Relaxed structures from a DFT study of an adlayer of AlF on Al-terminated Al3Ta(110)

They can include metastable forms and reference structures, such as a clean host or a free molecule. Learned potentials proposed many of the starting structures, and made any amorphous part.

A slab (Al81F15Ta18), relaxed in rev-vdW-DF2 with the first 48 atoms held:
114
Lattice="10.8783 0 0 -2.7196 12.8247 0 0 0 25" pbc="T T F"
Al 1.36 2.138 6
Al 4.079 2.138 6
Al 6.799 2.138 6
Al 9.518 2.138 6
Al -1.36 6.412 6
Al 1.36 6.412 6
Al 4.079 6.412 6
Al 6.799 6.412 6
Al -1.36 10.687 6
Al 1.36 10.687 6
Al 4.079 10.687 6
Al 6.799 10.687 6
Al 0 0 7.36
Ta 2.72 0 7.36
Al 5.439 0 7.36
Ta 8.159 0 7.36
Ta 0 4.275 7.36
Al 2.72 4.275 7.36
Ta 5.439 4.275 7.36
Al 8.159 4.275 7.36
Al 0 8.55 7.36
Ta 2.72 8.55 7.36
Al 5.439 8.55 7.36
Ta 8.159 8.55 7.36
Al 1.36 2.138 8.72
Al 4.079 2.138 8.72
Al 6.799 2.138 8.72
Al 9.518 2.138 8.72
Al -1.36 6.412 8.72
Al 1.36 6.412 8.72
Al 4.079 6.412 8.72
Al 6.799 6.412 8.72
Al -1.36 10.687 8.72
Al 1.36 10.687 8.72
Al 4.079 10.687 8.72
Al 6.799 10.687 8.72
Ta 0 0 10.079
Al 2.72 0 10.079
Ta 5.439 0 10.079
Al 8.159 0 10.079
Al 0 4.275 10.079
Ta 2.72 4.275 10.079
Al 5.439 4.275 10.079
Ta 8.159 4.275 10.079
Ta 0 8.55 10.079
Al 2.72 8.55 10.079
Ta 5.439 8.55 10.079
Al 8.159 8.55 10.079
Al 1.36 2.144 11.392
Al 4.085 2.142 11.423
Al 6.797 2.137 11.447
Al 9.52 2.14 11.42
Al -1.359 6.423 11.438
Al 1.361 6.416 11.393
Al -1.377 10.69 11.405
Al 1.358 10.686 11.443
Al 4.086 10.678 11.391
Al 6.797 10.687 11.45
Al 4.08 6.4 11.473
Al 6.802 6.403 11.477
Ta 2.707 0.004 12.742
Ta 2.726 8.555 12.717
Ta 0.032 4.293 12.814
Ta 5.431 4.253 12.826
Ta 8.168 8.567 12.759
Ta 5.445 12.802 12.755
Al 5.435 -0.001 12.933
Al 10.847 0.008 12.912
Al 5.432 8.531 12.919
Al 0.017 8.594 12.91
Al 2.748 4.288 12.988
Al 8.153 4.255 12.962
Al 1.317 2.141 13.998
Al 1.387 6.459 14.008
Al 4.083 10.678 13.997
Al 4.086 2.071 14.135
Al 9.507 2.227 14.122
Al -1.338 6.337 14.133
Al -1.321 10.774 14.103
Al 6.84 1.947 14.177
Al 6.82 10.585 14.202
Al 1.381 10.792 14.189
Al 4.062 6.472 14.252
Al 6.775 6.536 14.286
Al 2.377 8.581 15.431
Al 8.961 8.565 15.358
Al 2.415 0.22 15.494
Al 5.858 4.068 15.486
Al 5.964 12.794 15.487
Al 0.473 4.314 15.744
F 3.82 1.391 15.917
Al 0.039 1.38 16.203
Al 8.214 5.276 16.219
Al 0.254 7.272 16.248
F 2.192 4.403 16.318
Al 7.993 2.7 16.43
Al 0.182 10.004 16.422
Al 4.914 10.147 16.399
Al 8.32 11.571 16.444
Al 3.508 5.724 16.749
F 4.619 4.233 16.813
F 7.93 8.425 16.818
F 3.36 9.304 16.848
Al 6.44 7.326 16.9
F 5.029 11.833 16.971
F 0.175 2.991 17.057
F 0.037 5.63 17.055
F 5.722 8.952 17.453
F 5.034 6.54 17.636
F 7.616 6.181 17.744
F 2.502 6.385 17.934
F 8.218 2.088 17.984
F 0.251 10.6 17.99
F 7.998 10.967 17.974

A slab (Al81F15Ta18), relaxed in rev-vdW-DF2 with the first 48 atoms held:
114
Lattice="10.8783 0 0 -2.7196 12.8247 0 0 0 25" pbc="T T F"
Al 1.36 2.138 6
Al 4.079 2.138 6
Al 6.799 2.138 6
Al 9.518 2.138 6
Al -1.36 6.412 6
Al 1.36 6.412 6
Al 4.079 6.412 6
Al 6.799 6.412 6
Al -1.36 10.687 6
Al 1.36 10.687 6
Al 4.079 10.687 6
Al 6.799 10.687 6
Al 0 0 7.36
Ta 2.72 0 7.36
Al 5.439 0 7.36
Ta 8.159 0 7.36
Ta 0 4.275 7.36
Al 2.72 4.275 7.36
Ta 5.439 4.275 7.36
Al 8.159 4.275 7.36
Al 0 8.55 7.36
Ta 2.72 8.55 7.36
Al 5.439 8.55 7.36
Ta 8.159 8.55 7.36
Al 1.36 2.138 8.72
Al 4.079 2.138 8.72
Al 6.799 2.138 8.72
Al 9.518 2.138 8.72
Al -1.36 6.412 8.72
Al 1.36 6.412 8.72
Al 4.079 6.412 8.72
Al 6.799 6.412 8.72
Al -1.36 10.687 8.72
Al 1.36 10.687 8.72
Al 4.079 10.687 8.72
Al 6.799 10.687 8.72
Ta 0 0 10.079
Al 2.72 0 10.079
Ta 5.439 0 10.079
Al 8.159 0 10.079
Al 0 4.275 10.079
Ta 2.72 4.275 10.079
Al 5.439 4.275 10.079
Ta 8.159 4.275 10.079
Ta 0 8.55 10.079
Al 2.72 8.55 10.079
Ta 5.439 8.55 10.079
Al 8.159 8.55 10.079
Al 1.371 2.14 11.434
Al 4.095 2.139 11.388
Al 9.504 2.136 11.428
Al 1.358 6.411 11.409
Al 4.072 6.413 11.447
Al 9.501 6.411 11.423
Al -1.361 10.697 11.413
Al 1.362 10.675 11.441
Al 4.098 10.676 11.438
Al 6.81 10.694 11.425
Al 6.8 2.13 11.531
Al 6.786 6.41 11.478
Ta -0.018 4.274 12.704
Ta 2.753 0.008 12.762
Ta 5.416 4.294 12.774
Ta 2.715 8.542 12.756
Ta 8.167 8.545 12.751
Ta 5.495 12.802 12.769
Al 0.031 0.076 12.947
Al 8.124 4.231 12.949
Al 2.716 4.308 12.946
Al 0.002 8.51 12.916
Al 5.432 8.516 12.936
Al 2.761 12.766 12.872
Al 4.132 2.155 13.982
Al 1.378 2.299 14.148
Al 1.324 6.285 14.087
Al 6.906 10.613 14.089
Al -1.267 10.776 14.108
Al 9.537 2.219 14.167
Al 9.495 6.274 14.151
Al 4.028 6.435 14.197
Al 1.422 10.717 14.166
Al 4.142 10.675 14.156
Al 6.777 6.519 14.343
Al 6.823 1.665 14.482
Al 8.89 8.566 15.33
Al 6.047 4.03 15.37
Al 2.286 8.435 15.415
Al 2.37 0.233 15.502
Al 6.22 12.724 15.5
Al 2.665 12.555 15.947
Al 0.109 7.155 16.277
Al 0.15 1.503 16.366
Al 0.124 9.862 16.373
Al -2.402 11.613 16.443
Al 8.259 2.884 16.533
F 3.801 0.312 16.674
F 4.793 4.261 16.719
Al 8.666 5.436 16.672
Al 3.745 5.763 16.699
Al 4.459 10.368 16.711
F 7.825 8.56 16.782
Al 6.344 7.478 16.864
F 3.217 8.971 16.892
F 5.56 11.809 17.009
F 5.585 9.123 17.41
F 3.167 11.512 17.402
F -0.687 6.124 17.55
F 2.407 5.476 17.659
F 4.943 6.681 17.733
F 7.877 1.838 17.805
F 0.014 2.387 17.788
F 7.498 6.343 17.786
F 0.315 10.476 17.921
F 8.232 10.995 17.978

A slab (Al84F18Ta18), relaxed in rev-vdW-DF2 with the first 48 atoms held:
120
Lattice="10.8783 0 0 -2.7196 12.8247 0 0 0 25" pbc="T T F"
Al 1.36 2.138 6
Al 4.079 2.138 6
Al 6.799 2.138 6
Al 9.518 2.138 6
Al -1.36 6.412 6
Al 1.36 6.412 6
Al 4.079 6.412 6
Al 6.799 6.412 6
Al -1.36 10.687 6
Al 1.36 10.687 6
Al 4.079 10.687 6
Al 6.799 10.687 6
Al 0 0 7.36
Ta 2.72 0 7.36
Al 5.439 0 7.36
Ta 8.159 0 7.36
Ta 0 4.275 7.36
Al 2.72 4.275 7.36
Ta 5.439 4.275 7.36
Al 8.159 4.275 7.36
Al 0 8.55 7.36
Ta 2.72 8.55 7.36
Al 5.439 8.55 7.36
Ta 8.159 8.55 7.36
Al 1.36 2.138 8.72
Al 4.079 2.138 8.72
Al 6.799 2.138 8.72
Al 9.518 2.138 8.72
Al -1.36 6.412 8.72
Al 1.36 6.412 8.72
Al 4.079 6.412 8.72
Al 6.799 6.412 8.72
Al -1.36 10.687 8.72
Al 1.36 10.687 8.72
Al 4.079 10.687 8.72
Al 6.799 10.687 8.72
Ta 0 0 10.079
Al 2.72 0 10.079
Ta 5.439 0 10.079
Al 8.159 0 10.079
Al 0 4.275 10.079
Ta 2.72 4.275 10.079
Al 5.439 4.275 10.079
Ta 8.159 4.275 10.079
Ta 0 8.55 10.079
Al 2.72 8.55 10.079
Ta 5.439 8.55 10.079
Al 8.159 8.55 10.079
Al 1.366 2.137 11.398
Al 4.08 2.138 11.441
Al 6.793 2.131 11.43
Al 9.522 2.138 11.438
Al -1.355 6.425 11.44
Al 1.376 6.417 11.368
Al -1.367 10.686 11.418
Al 4.084 10.68 11.447
Al 6.793 10.676 11.437
Al 4.089 6.41 11.484
Al 6.79 6.42 11.453
Al 1.363 10.682 11.451
Ta 8.16 -0.001 12.696
Ta 0.067 4.294 12.843
Ta 5.427 4.253 12.808
Ta 8.162 8.545 12.765
Ta 2.734 8.554 12.755
Ta -0.029 12.808 12.767
Al 8.161 4.244 12.887
Al 2.766 4.287 12.941
Al 0.01 8.571 12.874
Al 2.716 12.801 12.927
Al 8.125 12.806 12.9
Al 5.444 8.553 12.972
Al 1.317 2.184 14.021
Al 1.349 6.459 13.962
Al 6.819 2.025 14.134
Al 9.507 6.3 14.145
Al -1.358 10.634 14.142
Al 4.028 2.055 14.162
Al 9.492 2.247 14.172
Al 6.806 6.297 14.186
Al 6.807 10.623 14.198
Al 1.367 10.76 14.24
Al 4.112 10.768 14.202
Al 4.101 6.463 14.326
Al 1.854 0.106 15.347
Al 8.413 0.144 15.356
Al 2.264 8.413 15.392
Al 8.686 8.406 15.44
Al 5.387 3.781 15.579
Al 0.578 4.382 15.694
Al 7.951 4.08 15.816
Al 0.051 7.284 16.247
F 2.235 4.605 16.34
Al -0.279 1.387 16.447
Al 6.001 7.34 16.444
Al 8.147 11.398 16.526
Al -0.074 9.955 16.586
Al 5.474 10.754 16.734
Al 2.696 11.172 16.72
F 2.939 0.176 16.798
Al 6.466 1.192 16.849
F 2.955 9.218 16.817
F 0.294 3.081 16.913
Al 3.499 5.865 16.944
F 7.669 7.907 16.939
F 5.447 8.975 16.927
Al 3.981 1.651 17.038
F -0.046 5.614 16.97
F 4.543 4.384 17.094
F 8.558 3.839 17.575
F -1.398 10.706 17.658
F 1.202 10.749 17.721
F 5.135 6.623 17.786
F 6.907 10.957 17.851
F 4.13 11.061 17.934
F 9.787 1.453 18.122
F 2.485 6.525 18.104
F 3.079 2.349 18.258
Al 8.174 2.261 18.439
F 8.154 2.59 20.064

A slab (Al84F18Ta18), relaxed in rev-vdW-DF2 with the first 48 atoms held:
120
Lattice="10.8783 0 0 -2.7196 12.8247 0 0 0 25" pbc="T T F"
Al 1.36 2.138 6
Al 4.079 2.138 6
Al 6.799 2.138 6
Al 9.518 2.138 6
Al -1.36 6.412 6
Al 1.36 6.412 6
Al 4.079 6.412 6
Al 6.799 6.412 6
Al -1.36 10.687 6
Al 1.36 10.687 6
Al 4.079 10.687 6
Al 6.799 10.687 6
Al 0 0 7.36
Ta 2.72 0 7.36
Al 5.439 0 7.36
Ta 8.159 0 7.36
Ta 0 4.275 7.36
Al 2.72 4.275 7.36
Ta 5.439 4.275 7.36
Al 8.159 4.275 7.36
Al 0 8.55 7.36
Ta 2.72 8.55 7.36
Al 5.439 8.55 7.36
Ta 8.159 8.55 7.36
Al 1.36 2.138 8.72
Al 4.079 2.138 8.72
Al 6.799 2.138 8.72
Al 9.518 2.138 8.72
Al -1.36 6.412 8.72
Al 1.36 6.412 8.72
Al 4.079 6.412 8.72
Al 6.799 6.412 8.72
Al -1.36 10.687 8.72
Al 1.36 10.687 8.72
Al 4.079 10.687 8.72
Al 6.799 10.687 8.72
Ta 0 0 10.079
Al 2.72 0 10.079
Ta 5.439 0 10.079
Al 8.159 0 10.079
Al 0 4.275 10.079
Ta 2.72 4.275 10.079
Al 5.439 4.275 10.079
Ta 8.159 4.275 10.079
Ta 0 8.55 10.079
Al 2.72 8.55 10.079
Ta 5.439 8.55 10.079
Al 8.159 8.55 10.079
Al 1.366 2.136 11.421
Al 4.081 2.139 11.433
Al 6.788 2.128 11.439
Al -1.356 6.407 11.447
Al 1.366 6.407 11.393
Al 4.081 6.421 11.442
Al 6.794 6.415 11.393
Al -1.362 10.688 11.418
Al 1.365 10.692 11.443
Al 4.077 10.7 11.448
Al 6.797 10.689 11.445
Al 9.532 2.129 11.457
Ta 8.157 0.015 12.753
Ta 0.05 4.239 12.845
Al 8.175 4.221 12.831
Ta 5.427 4.283 12.759
Ta 8.133 8.524 12.779
Ta 2.712 8.588 12.753
Ta -0.005 12.823 12.765
Al 2.752 4.287 12.949
Al 0.003 8.561 12.897
Al 5.41 8.61 12.925
Al 2.726 12.812 12.948
Al 8.144 12.79 12.911
Al 1.378 6.438 14.007
Al 6.722 6.435 14.033
Al 1.358 2.15 14.103
Al 9.466 6.258 14.139
Al -1.412 10.568 14.139
Al 4.066 2.098 14.176
Al 9.49 2.127 14.228
Al 6.787 2.176 14.189
Al 4.041 6.526 14.162
Al 6.796 10.637 14.218
Al 4.078 10.686 14.225
Al 1.318 10.82 14.224
Al -0.865 12.773 15.342
Al 5.144 4.4 15.42
Al 2.059 8.591 15.384
Al 5.451 12.821 15.409
Al 8.512 8.312 15.47
Al 0.416 4.466 15.629
Al 7.765 4.486 15.56
Al -0.032 7.298 16.19
Al 5.641 1.157 16.432
F 2.082 4.207 16.444
Al 6.024 6.883 16.606
Al -0.483 9.901 16.623
Al 7.654 11.43 16.61
Al 0.019 1.388 16.728
Al 2.93 2.566 16.75
F -0.17 3.263 16.823
F 3.148 8.804 16.755
Al 4.66 10.105 16.784
Al 1.952 11.613 16.815
F 0.15 12.595 16.819
Al 8.179 2.044 17.005
F 0.039 5.702 17.029
F 7.666 7.575 16.996
F 5.437 8.508 17.179
F 8.217 3.846 17.274
Al 3.935 5.23 17.55
F -1.925 10.589 17.672
F 6.165 10.829 17.67
F 1.609 1.859 17.784
F 0.81 10.49 17.806
F 3.446 10.959 17.843
F 6.626 1.873 17.925
F 9.541 1.58 18.101
F 3.658 3.557 18.213
F 5.454 6.091 18.172
F 2.767 6.204 18.23

A slab (Al84F18Ta18), relaxed in rev-vdW-DF2 with the first 48 atoms held:
120
Lattice="10.8783 0 0 -2.7196 12.8247 0 0 0 25" pbc="T T F"
Al 1.36 2.138 6
Al 4.079 2.138 6
Al 6.799 2.138 6
Al 9.518 2.138 6
Al -1.36 6.412 6
Al 1.36 6.412 6
Al 4.079 6.412 6
Al 6.799 6.412 6
Al -1.36 10.687 6
Al 1.36 10.687 6
Al 4.079 10.687 6
Al 6.799 10.687 6
Al 0 0 7.36
Ta 2.72 0 7.36
Al 5.439 0 7.36
Ta 8.159 0 7.36
Ta 0 4.275 7.36
Al 2.72 4.275 7.36
Ta 5.439 4.275 7.36
Al 8.159 4.275 7.36
Al 0 8.55 7.36
Ta 2.72 8.55 7.36
Al 5.439 8.55 7.36
Ta 8.159 8.55 7.36
Al 1.36 2.138 8.72
Al 4.079 2.138 8.72
Al 6.799 2.138 8.72
Al 9.518 2.138 8.72
Al -1.36 6.412 8.72
Al 1.36 6.412 8.72
Al 4.079 6.412 8.72
Al 6.799 6.412 8.72
Al -1.36 10.687 8.72
Al 1.36 10.687 8.72
Al 4.079 10.687 8.72
Al 6.799 10.687 8.72
Ta 0 0 10.079
Al 2.72 0 10.079
Ta 5.439 0 10.079
Al 8.159 0 10.079
Al 0 4.275 10.079
Ta 2.72 4.275 10.079
Al 5.439 4.275 10.079
Ta 8.159 4.275 10.079
Ta 0 8.55 10.079
Al 2.72 8.55 10.079
Ta 5.439 8.55 10.079
Al 8.159 8.55 10.079
Al 1.349 2.145 11.422
Al 4.072 2.139 11.412
Al 6.789 2.121 11.431
Al -1.346 6.408 11.422
Al 1.374 6.401 11.376
Al 6.802 6.417 11.413
Al -1.371 10.688 11.377
Al 1.364 10.69 11.431
Al 4.087 10.691 11.442
Al 9.516 2.133 11.499
Al 4.086 6.418 11.466
Al 6.795 10.69 11.464
Ta -0.057 12.807 12.746
Al 8.178 4.233 12.844
Ta 5.446 4.305 12.777
Ta 8.188 8.544 12.761
Ta 2.738 8.574 12.76
Ta 5.4 12.798 12.798
Al 10.822 0.002 12.934
Ta 0.063 4.241 12.901
Al 2.775 4.269 12.925
Al 5.466 8.538 12.891
Al 0.022 8.566 12.874
Al 2.688 12.799 12.932
Al 1.392 6.454 13.96
Al -1.38 10.623 14.01
Al 1.425 2.144 14.114
Al 4.105 2.102 14.063
Al 6.816 2.199 14.134
Al -1.343 6.344 14.092
Al 6.839 6.403 14.072
Al 4.071 10.501 14.217
Al 1.317 10.746 14.178
Al 4.088 6.531 14.297
Al 6.774 10.634 14.259
Al 9.517 2.026 14.421
Al 2.185 8.489 15.405
Al 8.748 8.492 15.445
Al -0.719 12.736 15.364
Al 4.709 12.734 15.359
Al 5.718 4.288 15.528
Al 8.321 4.42 15.635
Al 0.837 4.51 15.677
Al 5.861 8.341 15.868
Al 0.056 7.232 16.147
Al 2.176 12.229 16.259
Al -0.061 9.842 16.432
Al 8.11 11.384 16.402
Al 3.259 2.538 16.519
F 2.543 4.241 16.473
Al 5.787 1.867 16.645
F 7.497 8.249 16.726
Al 0.546 1.549 16.779
F 0.48 12.639 16.797
F 8.432 0.075 16.877
F 0.296 3.348 16.934
Al 3.92 6.406 16.976
F 3.028 8.94 17.003
Al 4.113 10.407 17.015
Al 8.717 1.948 17.086
F 5.024 4.994 17.125
F 0.291 5.714 17.052
F 8.738 3.785 17.339
F 5.218 7.559 17.44
F 2.099 1.934 17.794
F 2.771 11.37 17.769
F 7.156 1.915 17.975
F 0.17 10.23 18.046
F 10.136 1.494 18.108
F 8.062 11.241 18.065
F 2.829 6.363 18.232
F 5.297 10.236 18.166

A slab (Al84F18Ta18), relaxed in rev-vdW-DF2 with the first 48 atoms held:
120
Lattice="10.8783 0 0 -2.7196 12.8247 0 0 0 25" pbc="T T F"
Al 1.36 2.138 6
Al 4.079 2.138 6
Al 6.799 2.138 6
Al 9.518 2.138 6
Al -1.36 6.412 6
Al 1.36 6.412 6
Al 4.079 6.412 6
Al 6.799 6.412 6
Al -1.36 10.687 6
Al 1.36 10.687 6
Al 4.079 10.687 6
Al 6.799 10.687 6
Al 0 0 7.36
Ta 2.72 0 7.36
Al 5.439 0 7.36
Ta 8.159 0 7.36
Ta 0 4.275 7.36
Al 2.72 4.275 7.36
Ta 5.439 4.275 7.36
Al 8.159 4.275 7.36
Al 0 8.55 7.36
Ta 2.72 8.55 7.36
Al 5.439 8.55 7.36
Ta 8.159 8.55 7.36
Al 1.36 2.138 8.72
Al 4.079 2.138 8.72
Al 6.799 2.138 8.72
Al 9.518 2.138 8.72
Al -1.36 6.412 8.72
Al 1.36 6.412 8.72
Al 4.079 6.412 8.72
Al 6.799 6.412 8.72
Al -1.36 10.687 8.72
Al 1.36 10.687 8.72
Al 4.079 10.687 8.72
Al 6.799 10.687 8.72
Ta 0 0 10.079
Al 2.72 0 10.079
Ta 5.439 0 10.079
Al 8.159 0 10.079
Al 0 4.275 10.079
Ta 2.72 4.275 10.079
Al 5.439 4.275 10.079
Ta 8.159 4.275 10.079
Ta 0 8.55 10.079
Al 2.72 8.55 10.079
Ta 5.439 8.55 10.079
Al 8.159 8.55 10.079
Al 1.354 2.133 11.436
Al 4.072 2.142 11.382
Al 9.512 2.136 11.422
Al 4.072 6.413 11.386
Al 9.512 6.408 11.406
Al -1.36 10.681 11.425
Al 1.361 10.687 11.421
Al 4.082 10.689 11.423
Al 6.8 10.693 11.427
Al 6.802 2.144 11.474
Al 1.351 6.407 11.454
Al 6.802 6.41 11.47
Ta -0.028 4.258 12.742
Ta 8.161 0.008 12.84
Ta 5.397 4.293 12.752
Ta 2.717 8.544 12.761
Ta 8.173 8.554 12.773
Ta 0.008 12.817 12.757
Al 0.01 0.046 12.928
Al 5.452 0.059 12.944
Al 2.667 4.271 12.93
Al 8.118 4.277 12.948
Al 0.008 8.491 12.947
Al 5.461 8.502 12.936
Al 4.046 2.168 14.018
Al 3.994 6.423 14.023
Al 9.48 2.127 14.122
Al 9.475 6.395 14.068
Al -1.313 10.704 14.119
Al 1.364 10.666 14.108
Al 4.073 10.717 14.081
Al 6.861 10.667 14.083
Al 1.37 2.087 14.184
Al 6.756 2.216 14.299
Al 1.282 6.333 14.273
Al 6.756 6.373 14.311
Al -0.077 4.067 15.393
Al 4.926 4.325 15.42
Al 3.011 8.696 15.42
Al 0.38 12.8 15.433
Al 8.481 8.611 15.473
Al 5.676 12.451 15.698
Al 5.454 9.55 16.169
Al -0.04 9.597 16.391
Al 2.621 11.728 16.4
Al 8.299 11.719 16.442
F 6.764 0.055 16.551
Al 4.517 6.774 16.622
F 1.567 8.637 16.572
F -1.013 12.71 16.648
Al 9.869 1.63 16.686
Al 4.508 1.935 16.653
Al -1.12 6.654 16.745
F 7.046 8.779 16.699
F 9.744 4.785 16.787
Al 7.088 3.039 16.894
Al 1.688 5.745 16.922
Al 1.626 2.853 16.975
Al 7 5.611 16.982
F 5.53 11.024 17.144
F 3.074 2.126 17.799
F 8.502 2.229 17.768
F 0.327 6.582 17.849
F 3.07 6.559 17.762
F 2.766 10.875 17.834
F 0.336 1.951 17.92
F 5.791 2.142 17.927
F 8.348 6.509 17.895
F -0.054 10.323 17.893
F 5.718 6.527 17.974
F 8.116 11.133 17.994
F 1.861 4.325 18.072
